Relaxed structures from a DFT study of the step GeH4(g) → GeH3* + H* (at neighbouring atoms of two dimers in one row (bare Si and bare Ge)) on clean Si(001)-2×1

They can include metastable forms, forms that only their symmetry keeps from distorting, and reference structures, such as a clean host or a free molecule. Many lattices were held, and may come from another functional. Learned potentials proposed many of the starting structures, and made any amorphous part.

A slab (2 Ge, 36 H and 111 Si atoms), relaxed in r2SCAN+rVV10 with the first 64 atoms held:
149
Lattice="15.3748 0 0 0 15.3748 0 0 0 22" pbc="T T F"
H 1.922 0.789 4.75
H 5.766 0.789 4.75
H 9.609 0.789 4.75
H 13.453 0.789 4.75
H 1.922 3.055 4.75
H 5.766 3.055 4.75
H 9.609 3.055 4.75
H 13.453 3.055 4.75
H 1.922 4.633 4.75
H 5.766 4.633 4.75
H 9.609 4.633 4.75
H 13.453 4.633 4.75
H 1.922 6.899 4.75
H 5.766 6.899 4.75
H 9.609 6.899 4.75
H 13.453 6.899 4.75
H 1.922 8.476 4.75
H 5.766 8.476 4.75
H 9.609 8.476 4.75
H 13.453 8.476 4.75
H 1.922 10.742 4.75
H 5.766 10.742 4.75
H 9.609 10.742 4.75
H 13.453 10.742 4.75
H 1.922 12.32 4.75
H 5.766 12.32 4.75
H 9.609 12.32 4.75
H 13.453 12.32 4.75
H 1.922 14.586 4.75
H 5.766 14.586 4.75
H 9.609 14.586 4.75
H 13.453 14.586 4.75
Si 1.922 1.922 5.718
Si 5.766 1.922 5.718
Si 9.609 1.922 5.718
Si 13.453 1.922 5.718
Si 1.922 5.766 5.718
Si 5.766 5.766 5.718
Si 9.609 5.766 5.718
Si 13.453 5.766 5.718
Si 1.922 9.609 5.718
Si 5.766 9.609 5.718
Si 9.609 9.609 5.718
Si 13.453 9.609 5.718
Si 1.922 13.453 5.718
Si 5.766 13.453 5.718
Si 9.609 13.453 5.718
Si 13.453 13.453 5.718
Si 0 1.922 7.077
Si 3.844 1.922 7.077
Si 7.687 1.922 7.077
Si 11.531 1.922 7.077
Si 0 5.766 7.077
Si 3.844 5.766 7.077
Si 7.687 5.766 7.077
Si 11.531 5.766 7.077
Si 0 9.609 7.077
Si 3.844 9.609 7.077
Si 7.687 9.609 7.077
Si 11.531 9.609 7.077
Si 0 13.453 7.077
Si 3.844 13.453 7.077
Si 7.687 13.453 7.077
Si 11.531 13.453 7.077
Si 3.898 0.003 8.422
Si 7.666 -0.001 8.43
Si 11.588 -0.001 8.432
Si 15.357 0.002 8.429
Si 3.862 3.844 8.437
Si 7.627 3.844 8.435
Si 11.542 3.842 8.437
Si 15.31 3.843 8.431
Si 3.909 7.685 8.426
Si 7.682 7.693 8.447
Si 11.591 7.69 8.437
Si 15.363 7.686 8.432
Si 3.862 11.53 8.432
Si 7.631 11.529 8.432
Si 11.552 11.53 8.432
Si 15.315 11.53 8.428
Si 1.949 0.003 9.685
Si 9.631 0.003 9.691
Si 1.889 3.845 9.688
Si 9.578 3.853 9.7
Si 1.958 7.684 9.686
Si 9.652 7.694 9.723
Si 1.893 11.53 9.687
Si 9.588 11.51 9.691
Si 5.78 0.016 9.871
Si 13.481 0.008 9.88
Si 13.423 3.844 9.887
Si 5.74 3.853 9.894
Si 5.788 7.677 9.883
Si 13.486 7.677 9.882
Si 5.741 11.524 9.884
Si 13.43 11.526 9.884
Si 1.918 1.922 11.012
Si 9.604 1.92 11.023
Si 1.923 5.765 11.018
Si 9.591 5.764 11.033
Si 1.925 9.607 11.01
Si 9.612 13.438 10.99
Si 1.917 13.454 11.006
Si 9.605 9.628 11.061
Si 5.76 1.926 11.293
Si 13.448 1.923 11.297
Si 5.785 5.769 11.313
Si 13.446 5.761 11.297
Si 5.753 9.597 11.285
Si 13.47 9.598 11.281
Si 5.728 13.467 11.259
Si 13.467 13.458 11.274
Si 3.733 1.819 12.545
Si 11.419 1.824 12.549
Si 0.102 2.029 12.548
Si 0.101 5.656 12.547
Si 3.745 5.875 12.547
Si 11.421 5.864 12.55
Si 3.736 9.495 12.546
Si 7.774 9.541 12.522
Si 0.113 9.708 12.541
Si 0.107 13.349 12.543
Si 7.758 13.456 12.472
Si 3.725 13.567 12.544
Si 11.439 13.566 12.508
Si 7.777 2.061 12.56
Si 7.82 5.73 12.556
Si 11.476 9.452 12.571
Si 0.989 0.003 13.281
Si 8.691 0.057 13.275
Si 2.854 3.851 13.281
Si 10.522 3.853 13.278
Si 0.99 7.679 13.284
Si 2.857 11.529 13.272
Si 10.748 11.502 13.298
Ge 8.365 11.518 13.746
Si 8.445 7.659 13.762
Si 3.215 0.006 14.008
Si 0.629 3.843 14.003
Si 8.301 3.881 13.981
Si 3.215 7.684 14.007
Si 10.875 7.661 14.004
Si 0.633 11.528 13.991
Si 10.912 15.366 13.989
H 7.808 7.683 15.113
Ge 7.743 11.611 16.078
H 6.226 11.453 16.175
H 8.153 12.963 16.655
H 8.427 10.486 16.847

A slab (2 Ge, 36 H and 111 Si atoms), relaxed in rev-vdW-DF2 with the first 64 atoms held:
149
Lattice="15.3748 0 0 0 15.3748 0 0 0 22" pbc="T T F"
H 1.922 0.789 4.75
H 5.766 0.789 4.75
H 9.609 0.789 4.75
H 13.453 0.789 4.75
H 1.922 3.055 4.75
H 5.766 3.055 4.75
H 9.609 3.055 4.75
H 13.453 3.055 4.75
H 1.922 4.633 4.75
H 5.766 4.633 4.75
H 9.609 4.633 4.75
H 13.453 4.633 4.75
H 1.922 6.899 4.75
H 5.766 6.899 4.75
H 9.609 6.899 4.75
H 13.453 6.899 4.75
H 1.922 8.476 4.75
H 5.766 8.476 4.75
H 9.609 8.476 4.75
H 13.453 8.476 4.75
H 1.922 10.742 4.75
H 5.766 10.742 4.75
H 9.609 10.742 4.75
H 13.453 10.742 4.75
H 1.922 12.32 4.75
H 5.766 12.32 4.75
H 9.609 12.32 4.75
H 13.453 12.32 4.75
H 1.922 14.586 4.75
H 5.766 14.586 4.75
H 9.609 14.586 4.75
H 13.453 14.586 4.75
Si 1.922 1.922 5.718
Si 5.766 1.922 5.718
Si 9.609 1.922 5.718
Si 13.453 1.922 5.718
Si 1.922 5.766 5.718
Si 5.766 5.766 5.718
Si 9.609 5.766 5.718
Si 13.453 5.766 5.718
Si 1.922 9.609 5.718
Si 5.766 9.609 5.718
Si 9.609 9.609 5.718
Si 13.453 9.609 5.718
Si 1.922 13.453 5.718
Si 5.766 13.453 5.718
Si 9.609 13.453 5.718
Si 13.453 13.453 5.718
Si 0 1.922 7.077
Si 3.844 1.922 7.077
Si 7.687 1.922 7.077
Si 11.531 1.922 7.077
Si 0 5.766 7.077
Si 3.844 5.766 7.077
Si 7.687 5.766 7.077
Si 11.531 5.766 7.077
Si 0 9.609 7.077
Si 3.844 9.609 7.077
Si 7.687 9.609 7.077
Si 11.531 9.609 7.077
Si 0 13.453 7.077
Si 3.844 13.453 7.077
Si 7.687 13.453 7.077
Si 11.531 13.453 7.077
Si 3.897 0.004 8.435
Si 7.666 -0.002 8.442
Si 11.589 -0.001 8.444
Si 15.358 0.002 8.44
Si 3.862 3.844 8.449
Si 7.627 3.844 8.447
Si 11.541 3.841 8.449
Si 15.31 3.843 8.444
Si 3.908 7.685 8.439
Si 11.593 7.69 8.448
Si 15.364 7.686 8.444
Si 3.862 11.53 8.443
Si 7.632 11.529 8.444
Si 11.552 11.53 8.443
Si 15.315 11.53 8.441
Si 7.682 7.693 8.457
Si 1.947 0.003 9.711
Si 9.631 0.005 9.716
Si 1.89 3.846 9.713
Si 9.578 3.853 9.726
Si 1.957 7.684 9.712
Si 9.652 7.691 9.744
Si 1.895 11.529 9.712
Si 9.591 11.509 9.716
Si 5.781 0.017 9.889
Si 13.483 0.009 9.899
Si 13.421 3.845 9.907
Si 5.738 3.854 9.913
Si 5.789 7.676 9.902
Si 13.488 7.676 9.901
Si 5.741 11.524 9.903
Si 13.429 11.526 9.903
Si 1.918 1.922 11.049
Si 1.924 9.607 11.047
Si 9.613 13.439 11.026
Si 1.918 13.454 11.043
Si 9.604 1.919 11.06
Si 1.923 5.765 11.055
Si 9.591 5.763 11.07
Si 9.603 9.625 11.093
Si 5.76 1.926 11.319
Si 13.448 1.923 11.323
Si 5.785 5.769 11.341
Si 13.443 5.761 11.326
Si 5.75 9.597 11.311
Si 13.467 9.597 11.308
Si 5.724 13.468 11.284
Si 13.469 13.459 11.3
Si 7.752 13.461 12.511
Si 3.738 1.811 12.589
Si 11.425 1.816 12.596
Si 0.096 2.038 12.592
Si 7.771 2.073 12.605
Si 0.095 5.647 12.591
Si 7.816 5.722 12.6
Si 3.751 5.884 12.592
Si 11.423 5.875 12.597
Si 11.474 9.437 12.61
Si 3.74 9.486 12.592
Si 7.769 9.533 12.561
Si 0.105 9.716 12.585
Si 0.102 13.339 12.586
Si 3.73 13.577 12.59
Si 11.446 13.581 12.551
Si 0.99 0.003 13.326
Si 8.696 0.064 13.325
Si 2.852 3.85 13.327
Si 10.518 3.852 13.323
Si 0.99 7.679 13.33
Si 2.854 11.529 13.319
Si 10.756 11.505 13.345
Si 8.448 7.652 13.813
Ge 8.354 11.517 13.799
Si 3.232 0.006 14.096
Si 0.61 3.843 14.092
Si 8.281 3.883 14.069
Si 3.231 7.684 14.096
Si 10.893 7.659 14.102
Si 0.612 11.528 14.082
Si 10.934 15.368 14.083
H 7.788 7.68 15.169
Ge 7.704 11.623 16.144
H 6.171 11.485 16.224
H 8.13 12.983 16.73
H 8.368 10.48 16.931

A slab (2 Ge, 36 H and 111 Si atoms), relaxed in PBEsol with the first 64 atoms held:
149
Lattice="15.3748 0 0 0 15.3748 0 0 0 22" pbc="T T F"
H 1.922 0.789 4.75
H 5.766 0.789 4.75
H 9.609 0.789 4.75
H 13.453 0.789 4.75
H 1.922 3.055 4.75
H 5.766 3.055 4.75
H 9.609 3.055 4.75
H 13.453 3.055 4.75
H 1.922 4.633 4.75
H 5.766 4.633 4.75
H 9.609 4.633 4.75
H 13.453 4.633 4.75
H 1.922 6.899 4.75
H 5.766 6.899 4.75
H 9.609 6.899 4.75
H 13.453 6.899 4.75
H 1.922 8.476 4.75
H 5.766 8.476 4.75
H 9.609 8.476 4.75
H 13.453 8.476 4.75
H 1.922 10.742 4.75
H 5.766 10.742 4.75
H 9.609 10.742 4.75
H 13.453 10.742 4.75
H 1.922 12.32 4.75
H 5.766 12.32 4.75
H 9.609 12.32 4.75
H 13.453 12.32 4.75
H 1.922 14.586 4.75
H 5.766 14.586 4.75
H 9.609 14.586 4.75
H 13.453 14.586 4.75
Si 1.922 1.922 5.718
Si 5.766 1.922 5.718
Si 9.609 1.922 5.718
Si 13.453 1.922 5.718
Si 1.922 5.766 5.718
Si 5.766 5.766 5.718
Si 9.609 5.766 5.718
Si 13.453 5.766 5.718
Si 1.922 9.609 5.718
Si 5.766 9.609 5.718
Si 9.609 9.609 5.718
Si 13.453 9.609 5.718
Si 1.922 13.453 5.718
Si 5.766 13.453 5.718
Si 9.609 13.453 5.718
Si 13.453 13.453 5.718
Si 0 1.922 7.077
Si 3.844 1.922 7.077
Si 7.687 1.922 7.077
Si 11.531 1.922 7.077
Si 0 5.766 7.077
Si 3.844 5.766 7.077
Si 7.687 5.766 7.077
Si 11.531 5.766 7.077
Si 0 9.609 7.077
Si 3.844 9.609 7.077
Si 7.687 9.609 7.077
Si 11.531 9.609 7.077
Si 0 13.453 7.077
Si 3.844 13.453 7.077
Si 7.687 13.453 7.077
Si 11.531 13.453 7.077
Si 3.902 0.004 8.421
Si 7.666 -0.002 8.429
Si 11.592 -0.001 8.432
Si 15.357 0.002 8.428
Si 3.863 3.845 8.436
Si 7.622 3.844 8.434
Si 11.542 3.841 8.436
Si 15.304 3.843 8.43
Si 3.915 7.685 8.426
Si 7.684 7.693 8.447
Si 11.596 7.69 8.437
Si 15.363 7.686 8.431
Si 3.863 11.53 8.432
Si 7.626 11.529 8.431
Si 11.552 11.529 8.43
Si 15.308 11.53 8.428
Si 1.95 0.004 9.683
Si 9.632 0.002 9.692
Si 1.888 3.846 9.686
Si 9.576 3.853 9.699
Si 1.959 7.683 9.684
Si 9.654 7.695 9.724
Si 1.891 11.529 9.684
Si 9.586 11.508 9.688
Si 5.783 0.017 9.869
Si 13.484 0.008 9.879
Si 13.419 3.844 9.886
Si 5.737 3.854 9.894
Si 5.792 7.676 9.883
Si 13.489 7.676 9.882
Si 5.739 11.523 9.885
Si 13.424 11.526 9.884
Si 1.918 1.923 11.014
Si 9.604 1.92 11.025
Si 1.923 5.765 11.02
Si 9.594 5.762 11.035
Si 1.923 9.607 11.011
Si 9.611 13.435 10.993
Si 1.916 13.454 11.007
Si 9.605 9.631 11.065
Si 5.76 1.926 11.287
Si 13.448 1.923 11.291
Si 5.787 5.769 11.311
Si 13.446 5.76 11.293
Si 5.751 9.595 11.282
Si 13.469 9.598 11.278
Si 5.722 13.469 11.252
Si 13.468 13.459 11.27
Si 3.737 1.804 12.541
Si 11.424 1.808 12.547
Si 0.098 2.046 12.544
Si 0.098 5.638 12.543
Si 3.749 5.892 12.543
Si 3.736 9.479 12.542
Si 7.77 9.536 12.524
Si 0.108 9.724 12.538
Si 0.104 13.331 12.539
Si 7.75 13.455 12.467
Si 3.726 13.585 12.542
Si 11.441 13.587 12.505
Si 7.773 2.082 12.557
Si 7.821 5.716 12.556
Si 11.425 5.876 12.55
Si 11.475 9.435 12.568
Si 1.004 0.003 13.229
Si 8.711 0.068 13.225
Si 2.839 3.851 13.231
Si 10.504 3.851 13.226
Si 1.003 7.678 13.234
Si 2.839 11.529 13.22
Si 10.731 11.503 13.243
Ge 8.361 11.518 13.746
Si 8.459 7.65 13.753
Si 3.212 0.008 14.029
Si 0.629 3.843 14.026
Si 8.301 3.883 14.006
Si 3.211 7.684 14.028
Si 10.879 7.657 14.03
Si 0.631 11.528 14.016
Si 10.914 15.368 14.016
H 7.817 7.673 15.119
Ge 7.775 11.624 16.091
H 6.249 11.495 16.204
H 8.223 12.974 16.666
H 8.448 10.476 16.852
